Relaxed structures from a DFT study of Si on Zr's site in ZrO2 (P21/c)

They can include metastable forms and reference structures, such as a clean host or a free molecule. Learned potentials proposed many of the starting structures, and made any amorphous part.

A periodic cell (O96SiZr47, charge -1, net moment 1 μB), relaxed in DD-r2SCAN (20.6% exact exchange):
144
Lattice="-4.2734 -10.3983 -5.2344 4.2734 -10.3983 5.2344 -11.1317 5.1992 5.2344" pbc="T T T"
Zr -3.372 -10.185 -3.724
O -4.936 -9.066 -2.755
O -4.472 -11.745 -2.5
O -4.469 -6.542 -2.526
O -2.625 -14.712 -1.811
O -7.751 -9.52 -1.812
O -2.622 -9.528 -1.825
O -2.635 -4.349 -1.789
Zr -6.032 -10.611 -1.523
Zr -6.03 -5.423 -1.524
Zr -3.807 -13.207 -1.089
Zr -8.92 -8.012 -1.062
Zr -3.799 -8.01 -1.114
O -2.089 -17.314 -0.806
O -7.21 -12.129 -0.818
O -2.099 -12.105 -0.786
O -12.361 -6.911 -0.797
O -7.217 -6.911 -0.786
O -2.067 -6.944 -0.811
O -5.349 -9.127 -0.161
O -0.228 -19.529 -0.129
O -5.365 -14.337 -0.117
O -0.259 -14.331 -0.115
O -10.517 -9.133 -0.12
O -0.229 -9.136 -0.116
O -10.506 -3.946 -0.117
O -5.377 -3.95 -0.112
O -0.244 -3.94 -0.088
O -4.91 -11.65 0.121
O -10.046 -6.467 0.12
O -4.871 -6.474 0.067
O -3.056 -13.86 0.812
O -8.2 -8.683 0.803
O -3.052 -8.679 0.804
O -13.319 -3.477 0.801
O -8.173 -3.494 0.799
O -3.066 -3.454 0.827
Zr -1.322 -17.98 1.084
Zr -6.485 -12.776 1.108
Zr -1.339 -12.767 1.109
Zr -11.602 -7.588 1.097
Zr -6.438 -7.59 1.133
Zr -1.337 -7.595 1.095
Zr -11.603 -2.38 1.083
Zr -6.474 -2.38 1.104
Zr -1.345 -2.395 1.098
Zr -4.223 -15.364 1.53
Zr 0.906 -15.372 1.516
Zr -9.36 -10.187 1.527
Zr -4.281 -10.161 1.514
Zr 0.924 -10.191 1.521
Zr -9.358 -4.992 1.54
Zr -4.269 -5.027 1.528
Zr 0.901 -4.993 1.526
Zr -4.223 0.212 1.525
O -2.515 -16.474 1.808
O -7.686 -11.318 1.819
O -12.797 -6.089 1.816
O -7.731 -6.144 1.841
O -2.494 -6.06 1.799
O -7.657 -0.872 1.806
O -2.505 -0.859 1.802
O -2.527 -11.264 1.852
O -5.907 -9.193 2.359
O -5.804 -14.265 2.502
O -0.666 -14.257 2.505
O -10.945 -9.066 2.501
O -0.661 -9.069 2.506
O -10.94 -3.857 2.505
O -0.681 -3.877 2.519
O -5.793 -3.819 2.507
O -5.788 1.354 2.508
O -5.393 -6.439 2.597
O -5.313 -16.923 2.749
O -10.475 -11.741 2.726
O -5.318 -11.745 2.738
O -0.191 -11.738 2.744
O -10.49 -6.538 2.743
O -0.193 -6.54 2.742
O -10.46 -1.326 2.727
O -5.33 -1.306 2.732
O -8.611 -14.724 3.422
O -3.473 -14.717 3.417
O -8.635 -9.532 3.432
O 1.654 -9.521 3.43
O -8.602 -4.315 3.423
O -8.585 0.941 3.352
O -3.477 -9.461 3.453
O -3.496 -4.367 3.45
Zr -6.905 -15.81 3.721
Zr -12.03 -10.608 3.709
Zr -1.729 -10.639 3.72
Zr -6.855 -10.549 3.725
Zr -6.853 -5.472 3.713
Zr -12.038 -5.411 3.715
Zr -1.764 -5.396 3.695
Zr -12.035 -0.216 3.724
Zr -6.908 -0.205 3.704
Zr -9.777 -13.204 4.129
Zr -4.669 -13.213 4.14
Zr -9.801 -8.015 4.147
Zr 0.476 -8.019 4.136
Zr -9.789 -2.828 4.133
Zr -4.672 -2.812 4.132
Zr -9.808 2.387 4.145
Zr 0.477 -13.23 4.156
Si -4.077 -8.192 4.326
O -8.066 -12.115 4.433
O -2.941 -12.112 4.431
O 2.192 -12.131 4.432
O -2.878 -7.05 4.39
O -8.106 -6.93 4.435
O -8.101 -1.685 4.435
O -1.086 -9.145 5.129
O -6.235 -3.888 5.102
O -10.891 -11.653 5.337
O -6.36 -9.251 5.262
O -5.761 -1.255 5.34
O -5.724 -11.707 5.353
O -0.62 -11.667 5.35
O -10.912 -6.457 5.36
O -0.641 -6.457 5.366
O -5.856 -6.365 5.406
O -10.897 -1.264 5.353
O -10.902 3.934 5.354
O -3.865 -8.71 5.912
O 1.218 -8.661 6.044
O -9.044 -3.472 6.037
O -3.907 -3.489 6.026
O -9.042 1.701 6.026
O -9.086 -8.651 6.061
Zr -7.286 -7.599 6.293
Zr -7.318 -2.383 6.32
Zr -2.116 -7.565 6.391
Zr -5.113 -4.986 6.735
Zr -5.153 -10.197 6.753
O -3.368 -6.105 7.028
O -8.51 -11.273 7.053
O -8.516 -6.081 7.062
O -8.518 -0.88 7.052
O -6.661 -3.865 7.726
O -6.671 -9.057 7.799
O -6.183 -6.54 7.985
Zr -7.753 -5.425 8.938

A periodic cell (O96SiZr47, charge +1, net moment 1 μB), relaxed in r2SCAN:
144
Lattice="-4.2817 -10.4501 -5.2588 4.2817 -10.4501 5.2588 -11.1779 5.2251 5.2588" pbc="T T T"
Zr -3.397 -10.248 -3.726
O -4.979 -9.124 -2.76
O -4.466 -11.804 -2.498
O -4.5 -6.582 -2.527
O -2.577 -14.724 -1.849
O -7.767 -9.579 -1.82
O -2.617 -9.543 -1.849
O -2.634 -4.317 -1.844
Zr -6.049 -10.686 -1.525
Zr -6.035 -5.434 -1.527
Zr -3.824 -13.302 -1.092
Zr -8.956 -8.073 -1.117
Zr -3.814 -8.048 -1.129
O -2.139 -17.414 -0.81
O -7.252 -12.187 -0.783
O -12.422 -6.897 -0.752
O -7.271 -6.924 -0.805
O -2.113 -6.932 -0.818
O -2.144 -12.109 -0.728
O -0.246 -9.18 -0.153
O -0.25 -19.642 -0.115
O -5.378 -14.432 -0.106
O -0.216 -14.406 -0.126
O -10.526 -9.172 -0.124
O -5.406 -9.178 -0.126
O -0.216 -3.953 -0.113
O -10.506 -3.926 -0.146
O -5.416 -3.944 -0.124
O -4.93 -11.722 0.123
O -10.067 -6.474 0.109
O -4.925 -6.483 0.107
O -4.775 -1.445 0.316
O -8.153 -3.463 0.709
O -3.024 -13.985 0.785
O -8.204 -8.726 0.8
O -3.087 -8.693 0.767
O -2.998 -3.572 0.781
O -13.35 -3.541 0.781
Zr -1.389 -18.091 1.089
Zr -1.227 -12.894 1.103
Zr -6.491 -12.846 1.115
Zr -11.63 -7.612 1.105
Zr -6.512 -7.587 1.078
Zr -1.339 -7.619 1.11
Zr -11.673 -2.402 1.103
Zr -1.331 -2.42 1.097
Zr -6.426 -2.374 1.16
Zr -4.278 -10.194 1.448
Zr 0.905 -15.468 1.529
Zr -4.226 -15.431 1.53
O -2.483 -11.298 1.465
Zr -9.403 -10.235 1.53
Zr -9.385 -4.965 1.491
Zr -4.229 -4.984 1.504
Zr 0.899 -5.005 1.538
Zr -4.225 0.137 1.531
Zr 0.833 -10.263 1.551
O -2.572 -16.602 1.846
O -7.665 -11.344 1.843
O -7.683 -6.075 1.807
O -12.869 -6.171 1.877
O -2.568 -6.159 1.876
O -2.503 -0.91 1.85
O -7.746 -1.001 1.96
O -0.551 -8.984 2.425
O -0.693 -14.399 2.508
O -5.813 -14.314 2.525
O -10.957 -9.108 2.512
O -5.805 -9.077 2.51
O -10.971 -3.879 2.487
O -5.802 -3.866 2.526
O -0.675 -3.89 2.527
O -5.802 1.344 2.479
O -0.101 -11.901 2.61
O -10.48 -6.548 2.714
O -5.381 -6.54 2.735
O -5.357 -17 2.755
O -10.509 -11.789 2.769
O -5.301 -11.75 2.758
O -0.206 -6.509 2.786
O -10.516 -1.327 2.761
O -5.373 -1.321 2.827
O -3.402 -9.481 3.295
O -8.561 1.033 3.287
O -8.623 -14.776 3.409
O -3.438 -14.669 3.398
O -8.611 -9.554 3.425
O 1.685 -9.572 3.424
O -8.614 -4.268 3.379
O -3.491 -4.337 3.435
Zr -6.924 -15.898 3.749
Zr -12.089 -10.691 3.744
Zr -6.929 -10.67 3.743
Zr -1.795 -5.468 3.746
Zr -12.065 -5.432 3.72
Zr -6.95 -5.409 3.728
Zr -12.125 -0.197 3.752
Zr -6.938 -0.223 3.764
Zr 0.412 -13.21 4.138
Zr 0.443 -8.116 4.084
Zr -9.825 -8.046 4.128
Zr -4.779 -7.969 4.096
Zr -9.854 -13.295 4.157
Zr -4.681 -13.247 4.153
Zr -9.848 -2.831 4.187
Zr -4.681 -2.844 4.186
Zr -9.832 2.402 4.163
O -8.089 -6.95 4.432
O -8.132 -12.168 4.455
O 2.189 -12.179 4.46
O -3.027 -6.973 4.527
O -8.18 -1.639 4.537
O -2.964 -11.7 4.616
Si -2.702 -10.095 4.617
O -1.265 -9.386 5.047
O -6.18 -9.164 5.169
O -6.261 -3.969 5.155
O -10.913 -6.503 5.296
O -10.978 -11.741 5.386
O -5.81 -11.728 5.384
O -0.675 -6.561 5.401
O -5.756 -6.524 5.376
O -10.96 -1.267 5.395
O -5.797 -1.285 5.416
O -10.932 3.94 5.383
O -3.644 -9.224 5.738
O 1.122 -8.755 6.017
O -9.068 -8.739 6.037
O -9.066 -3.543 6.03
O -9.029 1.659 6.009
O -3.9 -3.547 6.069
Zr -7.387 -7.614 6.374
Zr -2.165 -7.591 6.407
Zr -7.393 -2.398 6.385
Zr -5.137 -5.01 6.801
Zr -5.178 -10.311 6.853
O -8.562 -11.348 7.084
O -3.464 -6.249 7.13
O -8.536 -6.109 7.071
O -8.585 -0.92 7.138
O -6.699 -9.118 7.777
O -6.683 -3.887 7.78
O -6.216 -6.574 8.008
Zr -7.804 -5.464 8.991

A periodic cell (O96SiZr47), relaxed in r2SCAN:
144
Lattice="-4.2817 -10.4501 -5.2588 4.2817 -10.4501 5.2588 -11.1779 5.2251 5.2588" pbc="T T T"
Zr -3.407 -10.234 -3.754
O -4.979 -9.117 -2.697
O -4.463 -6.582 -2.507
O -4.514 -11.783 -2.435
O -2.603 -4.304 -1.857
O -2.634 -14.801 -1.81
O -7.788 -9.569 -1.827
O -2.621 -9.547 -1.83
Zr -6.065 -10.671 -1.496
Zr -6.06 -5.469 -1.537
Zr -3.825 -13.285 -1.091
Zr -8.972 -8.063 -1.106
Zr -3.819 -8.068 -1.09
O -2.066 -17.455 -0.839
O -7.255 -12.183 -0.791
O -2.108 -12.179 -0.805
O -7.242 -6.969 -0.813
O -12.446 -6.931 -0.794
O -2.104 -6.925 -0.782
O -5.387 -14.434 -0.111
O -0.248 -14.389 -0.121
O -10.542 -9.181 -0.12
O -5.385 -9.187 -0.09
O -0.266 -9.167 -0.131
O -10.53 -3.961 -0.123
O -5.386 -3.959 -0.137
O -0.251 -3.982 -0.111
O -0.177 -19.585 -0.012
O -10.079 -6.5 0.102
O -4.919 -6.496 0.134
O -4.927 -11.73 0.154
O -3.04 -3.491 0.749
O -3.068 -13.936 0.828
O -8.207 -8.726 0.799
O -3.042 -8.726 0.818
O -13.297 -3.553 0.79
O -8.207 -3.493 0.808
Zr -1.289 -18.13 1.096
Zr -6.492 -12.854 1.114
Zr -1.35 -12.846 1.098
Zr -11.653 -7.613 1.096
Zr -6.493 -7.619 1.117
Zr -1.335 -7.603 1.109
Zr -11.656 -2.396 1.087
Zr -6.492 -2.393 1.105
Zr -1.301 -2.369 1.139
Zr 0.824 -10.212 1.44
Zr -4.235 -15.48 1.527
Zr 0.892 -15.47 1.516
Zr -9.412 -10.236 1.525
Zr -4.256 -10.229 1.538
Zr -9.408 -5.005 1.518
Zr -4.236 -4.987 1.515
Zr 0.904 -5.011 1.528
Zr -4.254 0.205 1.531
O -2.512 -16.565 1.805
O -7.688 -11.352 1.826
O -2.515 -11.313 1.819
O -12.823 -6.115 1.834
O -7.678 -6.104 1.813
O -2.524 -6.109 1.828
O -7.682 -0.876 1.815
O -2.538 -0.897 1.83
O -5.827 -14.343 2.51
O -0.672 -14.338 2.511
O -10.992 -9.096 2.51
O -5.818 -9.102 2.527
O -0.571 -9.112 2.538
O -10.964 -3.872 2.511
O -5.817 -3.883 2.491
O -0.668 -3.875 2.515
O -5.832 1.345 2.505
O -5.358 -17.018 2.73
O -0.206 -11.799 2.744
O -10.49 -6.564 2.732
O -5.36 -1.342 2.743
O -5.353 -11.796 2.76
O -10.506 -11.732 2.762
O -5.351 -6.559 2.783
O -0.194 -6.585 2.757
O -10.509 -1.318 2.756
O -8.632 -14.782 3.426
O -3.496 -14.809 3.44
O 1.898 -9.752 3.396
O -8.635 -9.541 3.404
O -3.474 -9.546 3.436
O -8.642 -4.339 3.425
O -3.471 -4.317 3.404
O -8.662 0.908 3.445
Zr -6.938 -15.9 3.728
Zr -12.075 -10.667 3.736
Zr -6.946 -10.696 3.738
Zr -1.773 -10.684 3.744
Zr -1.76 -5.455 3.734
Zr -12.099 -5.447 3.702
Zr -6.932 -5.443 3.735
Zr -12.085 -0.226 3.738
Zr -6.952 -0.201 3.733
Zr 0.443 -13.306 4.139
Zr -9.855 -8.067 4.124
Zr -9.837 -2.826 4.141
Zr -4.689 -2.835 4.141
Zr -9.899 -13.332 4.164
Zr -4.691 -13.292 4.155
Zr -4.684 -8.063 4.165
Zr 0.532 -8.09 4.172
Zr -9.909 2.456 4.224
O -2.958 -12.184 4.445
O 2.271 -12.143 4.383
O -8.13 -6.947 4.445
O -8.127 -1.727 4.433
O -8.143 -12.168 4.459
O -2.978 -6.927 4.471
O -6.272 -9.186 5.147
O -1.091 -9.198 5.132
O -6.259 -3.962 5.105
O -10.961 -6.485 5.345
O -10.946 -11.7 5.377
O -5.783 -11.72 5.379
O -0.62 -11.735 5.372
O -0.598 -6.541 5.358
O -10.936 -1.284 5.383
O -5.79 -1.274 5.375
O -5.819 -6.514 5.479
O -10.832 3.803 5.594
O -9.063 -8.796 5.993
O -3.918 -8.742 6.048
O 1.235 -8.747 6.045
O -9.082 -3.536 6.05
O -3.921 -3.534 6.04
O -9.063 1.686 6.05
Zr -7.377 -7.691 6.314
Zr -2.214 -7.615 6.364
Zr -7.356 -2.374 6.366
Zr -5.115 -10.224 6.806
Zr -5.153 -4.942 6.811
O -8.767 -6.298 7.049
O -8.56 -11.342 7.096
O -3.467 -6.169 7.124
O -8.567 -0.894 7.087
O -6.606 -3.752 7.696
O -6.669 -9.028 7.777
O -6.685 -6.373 8.227
Si -8.276 -5.849 8.575

A periodic cell (O96SiZr47, charge -1, net moment 1 μB), relaxed in r2SCAN:
144
Lattice="-4.2817 -10.4501 -5.2588 4.2817 -10.4501 5.2588 -11.1779 5.2251 5.2588" pbc="T T T"
Zr -3.382 -10.231 -3.744
O -4.954 -9.11 -2.769
O -4.481 -11.805 -2.512
O -4.479 -6.575 -2.535
O -2.633 -14.789 -1.814
O -7.777 -9.572 -1.815
O -2.629 -9.578 -1.829
O -2.641 -4.372 -1.793
Zr -6.05 -10.669 -1.529
Zr -6.048 -5.455 -1.529
Zr -3.821 -13.278 -1.096
Zr -8.953 -8.057 -1.069
Zr -3.813 -8.055 -1.121
O -2.095 -17.404 -0.815
O -7.234 -12.193 -0.827
O -2.105 -12.169 -0.794
O -2.074 -6.981 -0.82
O -12.404 -6.949 -0.806
O -7.241 -6.949 -0.795
O -5.372 -9.173 -0.162
O -0.232 -19.627 -0.131
O -5.387 -14.409 -0.119
O -0.263 -14.403 -0.116
O -10.558 -9.18 -0.121
O -0.233 -9.182 -0.118
O -10.546 -3.966 -0.119
O -5.399 -3.971 -0.113
O -0.248 -3.961 -0.091
O -4.925 -11.707 0.122
O -10.079 -6.498 0.123
O -4.885 -6.507 0.07
O -3.068 -13.926 0.82
O -8.231 -8.721 0.812
O -3.065 -8.719 0.812
O -13.368 -3.491 0.809
O -8.204 -3.507 0.807
O -3.079 -3.469 0.836
Zr -1.327 -18.065 1.091
Zr -6.507 -12.834 1.114
Zr -1.344 -12.825 1.117
Zr -11.642 -7.621 1.105
Zr -6.46 -7.625 1.14
Zr -1.341 -7.628 1.102
Zr -11.644 -2.387 1.089
Zr -6.497 -2.387 1.111
Zr -1.35 -2.403 1.104
Zr -4.242 -15.436 1.535
Zr 0.905 -15.444 1.521
Zr -9.398 -10.233 1.532
Zr -4.301 -10.206 1.52
Zr 0.923 -10.237 1.526
Zr -9.395 -5.012 1.545
Zr -4.289 -5.049 1.534
Zr 0.9 -5.014 1.531
Zr -4.242 0.217 1.531
O -2.526 -16.552 1.811
O -7.715 -11.37 1.821
O -7.757 -6.169 1.843
O -12.844 -6.116 1.819
O -2.506 -6.087 1.803
O -7.686 -0.873 1.81
O -2.516 -0.861 1.806
O -2.539 -11.317 1.857
O -5.933 -9.235 2.372
O -5.831 -14.335 2.513
O -0.675 -14.327 2.516
O -10.991 -9.111 2.512
O -0.67 -9.113 2.517
O -10.986 -3.876 2.515
O -0.69 -3.896 2.529
O -5.822 -3.839 2.518
O -5.816 1.361 2.519
O -5.408 -6.478 2.618
O -10.512 -11.8 2.741
O -10.497 -1.333 2.74
O -5.349 -1.315 2.746
O -5.331 -17.008 2.764
O -5.337 -11.803 2.751
O -0.193 -11.797 2.759
O -10.527 -6.572 2.757
O -0.194 -6.574 2.755
O -8.647 -14.801 3.443
O -3.491 -14.793 3.438
O -8.637 -4.34 3.444
O -8.622 0.94 3.374
O -8.67 -9.583 3.453
O 1.656 -9.572 3.451
O -3.499 -9.511 3.473
O -3.513 -4.392 3.47
Zr -6.932 -15.893 3.741
Zr -12.075 -10.666 3.729
Zr -1.74 -10.695 3.739
Zr -6.881 -10.605 3.744
Zr -6.88 -5.504 3.732
Zr -12.083 -5.443 3.734
Zr -1.774 -5.427 3.714
Zr -12.081 -0.222 3.743
Zr -6.935 -0.211 3.723
Zr -9.818 -13.274 4.146
Zr -9.831 -2.848 4.15
Zr -4.695 -2.831 4.149
Zr -4.694 -13.283 4.157
Zr 0.47 -13.3 4.174
Zr -9.843 -8.061 4.165
Zr 0.47 -8.063 4.153
Zr -9.85 2.394 4.162
Si -4.104 -8.233 4.348
O -8.099 -12.178 4.448
O -2.957 -12.176 4.447
O 2.194 -12.195 4.448
O -2.897 -7.085 4.407
O -8.138 -6.968 4.451
O -8.134 -1.698 4.45
O -6.266 -3.912 5.125
O -1.099 -9.191 5.152
O -6.386 -9.291 5.279
O -5.748 -11.762 5.377
O -10.933 -11.711 5.364
O -0.625 -11.724 5.377
O -10.954 -6.488 5.387
O -0.647 -6.488 5.391
O -5.873 -6.403 5.429
O -10.939 -1.269 5.379
O -5.785 -1.262 5.366
O -10.944 3.954 5.379
O -3.889 -8.749 5.945
O -9.123 -8.693 6.092
O 1.214 -8.701 6.077
O -9.084 -3.487 6.069
O -3.929 -3.503 6.059
O -9.083 1.714 6.06
Zr -7.317 -7.632 6.325
Zr -2.13 -7.597 6.423
Zr -7.35 -2.392 6.352
Zr -5.182 -10.243 6.783
Zr -5.141 -5.006 6.764
O -8.549 -11.326 7.081
O -8.555 -6.108 7.09
O -3.388 -6.132 7.058
O -8.556 -0.881 7.08
O -6.709 -9.101 7.832
O -6.697 -3.884 7.761
O -6.212 -6.573 8.021
Zr -7.79 -5.457 8.982
